Relaxed structures from a DFT study of Ir(PF3) adsorbed on Ir(111)

They can include metastable forms and reference structures, such as a clean host or a free molecule. Learned potentials proposed many of the starting structures, and made any amorphous part.

A slab (F3Ir97P), relaxed in rev-vdW-DF2 with the first 64 atoms held:
101
Lattice="10.9144 0 0 -5.4572 9.4522 0 0 0 30" pbc="T T F"
Ir 1.364 0.788 6
Ir 4.093 0.788 6
Ir 6.822 0.788 6
Ir 9.55 0.788 6
Ir 0 3.151 6
Ir 2.729 3.151 6
Ir 5.457 3.151 6
Ir 8.186 3.151 6
Ir -1.364 5.514 6
Ir 1.364 5.514 6
Ir 4.093 5.514 6
Ir 6.822 5.514 6
Ir -2.729 7.877 6
Ir 0 7.877 6
Ir 2.729 7.877 6
Ir 5.457 7.877 6
Ir 0 0 8.228
Ir 2.729 0 8.228
Ir 5.457 0 8.228
Ir 8.186 0 8.228
Ir -1.364 2.363 8.228
Ir 1.364 2.363 8.228
Ir 4.093 2.363 8.228
Ir 6.822 2.363 8.228
Ir -2.729 4.726 8.228
Ir 0 4.726 8.228
Ir 2.729 4.726 8.228
Ir 5.457 4.726 8.228
Ir -4.093 7.089 8.228
Ir -1.364 7.089 8.228
Ir 1.364 7.089 8.228
Ir 4.093 7.089 8.228
Ir 0 1.575 10.456
Ir 2.729 1.575 10.456
Ir 5.457 1.575 10.456
Ir 8.186 1.575 10.456
Ir -1.364 3.938 10.456
Ir 1.364 3.938 10.456
Ir 4.093 3.938 10.456
Ir 6.822 3.938 10.456
Ir -2.729 6.301 10.456
Ir 0 6.301 10.456
Ir 2.729 6.301 10.456
Ir 5.457 6.301 10.456
Ir -4.093 8.665 10.456
Ir -1.364 8.665 10.456
Ir 1.364 8.665 10.456
Ir 4.093 8.665 10.456
Ir 1.364 0.788 12.684
Ir 4.093 0.788 12.684
Ir 6.822 0.788 12.684
Ir 9.55 0.788 12.684
Ir 0 3.151 12.684
Ir 2.729 3.151 12.684
Ir 5.457 3.151 12.684
Ir 8.186 3.151 12.684
Ir -1.364 5.514 12.684
Ir 1.364 5.514 12.684
Ir 4.093 5.514 12.684
Ir 6.822 5.514 12.684
Ir -2.729 7.877 12.684
Ir 0 7.877 12.684
Ir 2.729 7.877 12.684
Ir 5.457 7.877 12.684
Ir 2.733 -0.001 14.901
Ir 5.46 0.008 14.898
Ir -1.358 2.358 14.896
Ir 1.368 2.36 14.893
Ir 4.101 2.379 14.918
Ir 6.824 2.377 14.91
Ir 0.004 4.724 14.903
Ir 2.746 4.722 14.92
Ir 5.462 4.728 14.913
Ir 8.176 4.719 14.918
Ir -1.367 7.08 14.895
Ir 1.369 7.082 14.899
Ir 4.095 7.083 14.898
Ir 6.822 7.08 14.904
Ir -5.453 9.449 14.894
Ir 2.73 9.451 14.902
Ir 5.471 1.542 17.076
Ir 0.016 1.565 17.082
Ir 2.733 1.559 17.081
Ir 8.207 1.553 17.085
Ir -1.335 3.931 17.082
Ir 1.363 3.926 17.08
Ir 4.023 3.894 17.145
Ir 6.925 3.884 17.142
Ir -2.707 6.302 17.086
Ir 0.006 6.303 17.083
Ir 2.725 6.308 17.086
Ir 5.462 6.391 17.128
Ir -4.077 8.664 17.085
Ir -1.353 8.653 17.082
Ir 1.372 8.655 17.083
Ir 4.101 8.667 17.082
Ir 5.491 4.652 19.044
F 5.386 1.706 20.381
P 5.47 3.248 20.697
F 6.691 3.201 21.694
F 4.311 3.321 21.763

A slab (F3Ir97P), relaxed in rev-vdW-DF2 with the first 64 atoms held:
101
Lattice="10.9144 0 0 -5.4572 9.4522 0 0 0 30" pbc="T T F"
Ir 1.364 0.788 6
Ir 4.093 0.788 6
Ir 6.822 0.788 6
Ir 9.55 0.788 6
Ir 0 3.151 6
Ir 2.729 3.151 6
Ir 5.457 3.151 6
Ir 8.186 3.151 6
Ir -1.364 5.514 6
Ir 1.364 5.514 6
Ir 4.093 5.514 6
Ir 6.822 5.514 6
Ir -2.729 7.877 6
Ir 0 7.877 6
Ir 2.729 7.877 6
Ir 5.457 7.877 6
Ir 0 0 8.228
Ir 2.729 0 8.228
Ir 5.457 0 8.228
Ir 8.186 0 8.228
Ir -1.364 2.363 8.228
Ir 1.364 2.363 8.228
Ir 4.093 2.363 8.228
Ir 6.822 2.363 8.228
Ir -2.729 4.726 8.228
Ir 0 4.726 8.228
Ir 2.729 4.726 8.228
Ir 5.457 4.726 8.228
Ir -4.093 7.089 8.228
Ir -1.364 7.089 8.228
Ir 1.364 7.089 8.228
Ir 4.093 7.089 8.228
Ir 0 1.575 10.456
Ir 2.729 1.575 10.456
Ir 5.457 1.575 10.456
Ir 8.186 1.575 10.456
Ir -1.364 3.938 10.456
Ir 1.364 3.938 10.456
Ir 4.093 3.938 10.456
Ir 6.822 3.938 10.456
Ir -2.729 6.301 10.456
Ir 0 6.301 10.456
Ir 2.729 6.301 10.456
Ir 5.457 6.301 10.456
Ir -4.093 8.665 10.456
Ir -1.364 8.665 10.456
Ir 1.364 8.665 10.456
Ir 4.093 8.665 10.456
Ir 1.364 0.788 12.684
Ir 4.093 0.788 12.684
Ir 6.822 0.788 12.684
Ir 9.55 0.788 12.684
Ir 0 3.151 12.684
Ir 2.729 3.151 12.684
Ir 5.457 3.151 12.684
Ir 8.186 3.151 12.684
Ir -1.364 5.514 12.684
Ir 1.364 5.514 12.684
Ir 4.093 5.514 12.684
Ir 6.822 5.514 12.684
Ir -2.729 7.877 12.684
Ir 0 7.877 12.684
Ir 2.729 7.877 12.684
Ir 5.457 7.877 12.684
Ir 2.729 0.005 14.896
Ir -1.361 2.362 14.894
Ir 1.375 2.376 14.925
Ir 4.095 2.364 14.899
Ir 6.828 2.359 14.896
Ir -2.725 4.726 14.903
Ir 0.019 4.719 14.911
Ir 2.737 4.721 14.915
Ir 5.457 4.724 14.899
Ir -1.354 7.083 14.901
Ir 1.38 7.076 14.911
Ir 4.087 7.074 14.924
Ir 6.818 7.087 14.896
Ir 0.002 9.45 14.903
Ir 2.732 9.45 14.894
Ir -5.455 9.451 14.899
Ir 0.002 1.562 17.083
Ir 2.746 1.554 17.087
Ir 5.473 1.557 17.085
Ir 8.201 1.566 17.082
Ir -1.369 3.929 17.081
Ir 1.294 3.885 17.142
Ir 4.197 3.879 17.126
Ir 6.845 3.934 17.085
Ir -2.724 6.301 17.083
Ir -0.015 6.31 17.076
Ir 5.484 6.298 17.087
Ir 2.74 6.39 17.142
Ir -4.08 8.657 17.082
Ir -1.361 8.661 17.083
Ir 1.37 8.674 17.081
Ir 4.106 8.67 17.083
Ir 2.688 4.75 19.038
F 0.159 6.228 20.408
P 1.492 5.442 20.71
F 0.907 4.397 21.735
F 2.115 6.452 21.749

A slab (F3Ir97P), relaxed in rev-vdW-DF2 with the first 64 atoms held:
101
Lattice="10.9144 0 0 -5.4572 9.4522 0 0 0 30" pbc="T T F"
Ir 1.364 0.788 6
Ir 4.093 0.788 6
Ir 6.822 0.788 6
Ir 9.55 0.788 6
Ir 0 3.151 6
Ir 2.729 3.151 6
Ir 5.457 3.151 6
Ir 8.186 3.151 6
Ir -1.364 5.514 6
Ir 1.364 5.514 6
Ir 4.093 5.514 6
Ir 6.822 5.514 6
Ir -2.729 7.877 6
Ir 0 7.877 6
Ir 2.729 7.877 6
Ir 5.457 7.877 6
Ir 0 0 8.228
Ir 2.729 0 8.228
Ir 5.457 0 8.228
Ir 8.186 0 8.228
Ir -1.364 2.363 8.228
Ir 1.364 2.363 8.228
Ir 4.093 2.363 8.228
Ir 6.822 2.363 8.228
Ir -2.729 4.726 8.228
Ir 0 4.726 8.228
Ir 2.729 4.726 8.228
Ir 5.457 4.726 8.228
Ir -4.093 7.089 8.228
Ir -1.364 7.089 8.228
Ir 1.364 7.089 8.228
Ir 4.093 7.089 8.228
Ir 0 1.575 10.456
Ir 2.729 1.575 10.456
Ir 5.457 1.575 10.456
Ir 8.186 1.575 10.456
Ir -1.364 3.938 10.456
Ir 1.364 3.938 10.456
Ir 4.093 3.938 10.456
Ir 6.822 3.938 10.456
Ir -2.729 6.301 10.456
Ir 0 6.301 10.456
Ir 2.729 6.301 10.456
Ir 5.457 6.301 10.456
Ir -4.093 8.665 10.456
Ir -1.364 8.665 10.456
Ir 1.364 8.665 10.456
Ir 4.093 8.665 10.456
Ir 1.364 0.788 12.684
Ir 4.093 0.788 12.684
Ir 6.822 0.788 12.684
Ir 9.55 0.788 12.684
Ir 0 3.151 12.684
Ir 2.729 3.151 12.684
Ir 5.457 3.151 12.684
Ir 8.186 3.151 12.684
Ir -1.364 5.514 12.684
Ir 1.364 5.514 12.684
Ir 4.093 5.514 12.684
Ir 6.822 5.514 12.684
Ir -2.729 7.877 12.684
Ir 0 7.877 12.684
Ir 2.729 7.877 12.684
Ir 5.457 7.877 12.684
Ir 5.465 0.016 14.918
Ir 8.189 0.014 14.91
Ir 1.368 2.361 14.903
Ir 4.111 2.359 14.92
Ir 6.826 2.365 14.913
Ir 9.541 2.356 14.918
Ir -0.002 4.718 14.895
Ir 2.733 4.719 14.899
Ir 5.46 4.72 14.898
Ir 8.186 4.716 14.904
Ir -4.088 7.086 14.894
Ir -1.36 7.088 14.901
Ir 1.367 7.097 14.898
Ir 4.095 7.088 14.902
Ir -5.451 9.448 14.896
Ir -2.725 9.449 14.893
Ir 5.387 1.531 17.145
Ir 8.289 1.521 17.142
Ir 0.03 1.568 17.082
Ir 2.727 1.563 17.08
Ir -1.343 3.939 17.086
Ir 1.37 3.94 17.083
Ir 4.09 3.945 17.086
Ir 6.826 4.028 17.128
Ir -2.712 6.301 17.085
Ir 0.011 6.29 17.082
Ir 2.737 6.292 17.083
Ir 5.466 6.304 17.082
Ir -1.36 8.648 17.081
Ir 1.378 8.631 17.076
Ir 4.114 8.642 17.085
Ir -4.077 8.654 17.082
Ir 6.853 2.288 19.044
F 1.307 8.795 20.382
P 6.827 0.886 20.698
F 5.653 0.947 21.748
F 8.034 0.854 21.711

A slab (F3Ir97P), relaxed in rev-vdW-DF2 with the first 64 atoms held:
101
Lattice="10.9144 0 0 -5.4572 9.4522 0 0 0 30" pbc="T T F"
Ir 1.364 0.788 6
Ir 4.093 0.788 6
Ir 6.822 0.788 6
Ir 9.55 0.788 6
Ir 0 3.151 6
Ir 2.729 3.151 6
Ir 5.457 3.151 6
Ir 8.186 3.151 6
Ir -1.364 5.514 6
Ir 1.364 5.514 6
Ir 4.093 5.514 6
Ir 6.822 5.514 6
Ir -2.729 7.877 6
Ir 0 7.877 6
Ir 2.729 7.877 6
Ir 5.457 7.877 6
Ir 0 0 8.228
Ir 2.729 0 8.228
Ir 5.457 0 8.228
Ir 8.186 0 8.228
Ir -1.364 2.363 8.228
Ir 1.364 2.363 8.228
Ir 4.093 2.363 8.228
Ir 6.822 2.363 8.228
Ir -2.729 4.726 8.228
Ir 0 4.726 8.228
Ir 2.729 4.726 8.228
Ir 5.457 4.726 8.228
Ir -4.093 7.089 8.228
Ir -1.364 7.089 8.228
Ir 1.364 7.089 8.228
Ir 4.093 7.089 8.228
Ir 0 1.575 10.456
Ir 2.729 1.575 10.456
Ir 5.457 1.575 10.456
Ir 8.186 1.575 10.456
Ir -1.364 3.938 10.456
Ir 1.364 3.938 10.456
Ir 4.093 3.938 10.456
Ir 6.822 3.938 10.456
Ir -2.729 6.301 10.456
Ir 0 6.301 10.456
Ir 2.729 6.301 10.456
Ir 5.457 6.301 10.456
Ir -4.093 8.665 10.456
Ir -1.364 8.665 10.456
Ir 1.364 8.665 10.456
Ir 4.093 8.665 10.456
Ir 1.364 0.788 12.684
Ir 4.093 0.788 12.684
Ir 6.822 0.788 12.684
Ir 9.55 0.788 12.684
Ir 0 3.151 12.684
Ir 2.729 3.151 12.684
Ir 5.457 3.151 12.684
Ir 8.186 3.151 12.684
Ir -1.364 5.514 12.684
Ir 1.364 5.514 12.684
Ir 4.093 5.514 12.684
Ir 6.822 5.514 12.684
Ir -2.729 7.877 12.684
Ir 0 7.877 12.684
Ir 2.729 7.877 12.684
Ir 5.457 7.877 12.684
Ir 2.736 0.016 14.918
Ir 5.46 0.014 14.91
Ir -1.361 2.361 14.903
Ir 1.382 2.359 14.92
Ir 4.097 2.365 14.913
Ir 6.812 2.356 14.918
Ir 0.004 4.719 14.899
Ir 2.731 4.72 14.898
Ir 5.457 4.716 14.904
Ir 8.184 4.718 14.895
Ir -4.089 7.088 14.901
Ir -1.361 7.097 14.898
Ir 1.366 7.088 14.902
Ir 4.097 7.086 14.894
Ir -5.453 9.449 14.893
Ir 2.735 9.448 14.896
Ir 2.658 1.531 17.145
Ir 5.561 1.52 17.142
Ir -0.001 1.564 17.08
Ir 8.215 1.568 17.082
Ir -1.359 3.94 17.083
Ir 1.361 3.945 17.086
Ir 6.843 3.939 17.086
Ir 4.098 4.028 17.128
Ir -2.717 6.29 17.082
Ir 0.008 6.292 17.083
Ir 2.737 6.304 17.082
Ir 5.473 6.301 17.085
Ir -4.089 8.648 17.081
Ir -1.35 8.631 17.076
Ir 1.385 8.642 17.085
Ir 4.109 8.654 17.082
Ir 4.125 2.289 19.044
F -1.46 8.798 20.385
P 4.097 0.888 20.699
F 5.319 0.831 21.693
F 2.941 0.973 21.767

A slab (F3Ir97P), relaxed in rev-vdW-DF2 with the first 64 atoms held:
101
Lattice="10.9144 0 0 -5.4572 9.4522 0 0 0 30" pbc="T T F"
Ir 1.364 0.788 6
Ir 4.093 0.788 6
Ir 6.822 0.788 6
Ir 9.55 0.788 6
Ir 0 3.151 6
Ir 2.729 3.151 6
Ir 5.457 3.151 6
Ir 8.186 3.151 6
Ir -1.364 5.514 6
Ir 1.364 5.514 6
Ir 4.093 5.514 6
Ir 6.822 5.514 6
Ir -2.729 7.877 6
Ir 0 7.877 6
Ir 2.729 7.877 6
Ir 5.457 7.877 6
Ir 0 0 8.228
Ir 2.729 0 8.228
Ir 5.457 0 8.228
Ir 8.186 0 8.228
Ir -1.364 2.363 8.228
Ir 1.364 2.363 8.228
Ir 4.093 2.363 8.228
Ir 6.822 2.363 8.228
Ir -2.729 4.726 8.228
Ir 0 4.726 8.228
Ir 2.729 4.726 8.228
Ir 5.457 4.726 8.228
Ir -4.093 7.089 8.228
Ir -1.364 7.089 8.228
Ir 1.364 7.089 8.228
Ir 4.093 7.089 8.228
Ir 0 1.575 10.456
Ir 2.729 1.575 10.456
Ir 5.457 1.575 10.456
Ir 8.186 1.575 10.456
Ir -1.364 3.938 10.456
Ir 1.364 3.938 10.456
Ir 4.093 3.938 10.456
Ir 6.822 3.938 10.456
Ir -2.729 6.301 10.456
Ir 0 6.301 10.456
Ir 2.729 6.301 10.456
Ir 5.457 6.301 10.456
Ir -4.093 8.665 10.456
Ir -1.364 8.665 10.456
Ir 1.364 8.665 10.456
Ir 4.093 8.665 10.456
Ir 1.364 0.788 12.684
Ir 4.093 0.788 12.684
Ir 6.822 0.788 12.684
Ir 9.55 0.788 12.684
Ir 0 3.151 12.684
Ir 2.729 3.151 12.684
Ir 5.457 3.151 12.684
Ir 8.186 3.151 12.684
Ir -1.364 5.514 12.684
Ir 1.364 5.514 12.684
Ir 4.093 5.514 12.684
Ir 6.822 5.514 12.684
Ir -2.729 7.877 12.684
Ir 0 7.877 12.684
Ir 2.729 7.877 12.684
Ir 5.457 7.877 12.684
Ir -1.362 2.361 14.903
Ir 1.367 2.361 14.894
Ir 4.095 2.362 14.899
Ir 6.822 2.368 14.896
Ir -2.727 4.727 14.899
Ir 0.006 4.723 14.896
Ir 2.732 4.725 14.894
Ir 5.468 4.739 14.925
Ir -4.085 7.084 14.916
Ir -1.364 7.087 14.899
Ir 1.368 7.089 14.903
Ir 4.112 7.082 14.911
Ir -5.442 9.439 14.91
Ir -2.734 9.437 14.925
Ir -0.004 9.45 14.896
Ir 2.739 9.446 14.901
Ir 0.005 1.584 17.081
Ir 2.741 1.581 17.083
Ir 5.47 1.568 17.082
Ir 8.189 1.572 17.083
Ir -1.348 3.92 17.085
Ir 1.38 3.93 17.082
Ir 4.094 3.925 17.083
Ir 6.838 3.917 17.087
Ir -2.625 6.242 17.126
Ir 5.386 6.247 17.142
Ir 0.024 6.297 17.085
Ir 2.723 6.292 17.081
Ir -1.337 8.661 17.087
Ir 1.368 8.664 17.083
Ir 4.077 8.673 17.076
Ir -4.082 8.753 17.142
Ir 6.782 7.112 19.037
F 4.235 8.55 20.421
P 5.587 7.793 20.715
F -4.716 8.822 21.742
F 5.032 6.742 21.752
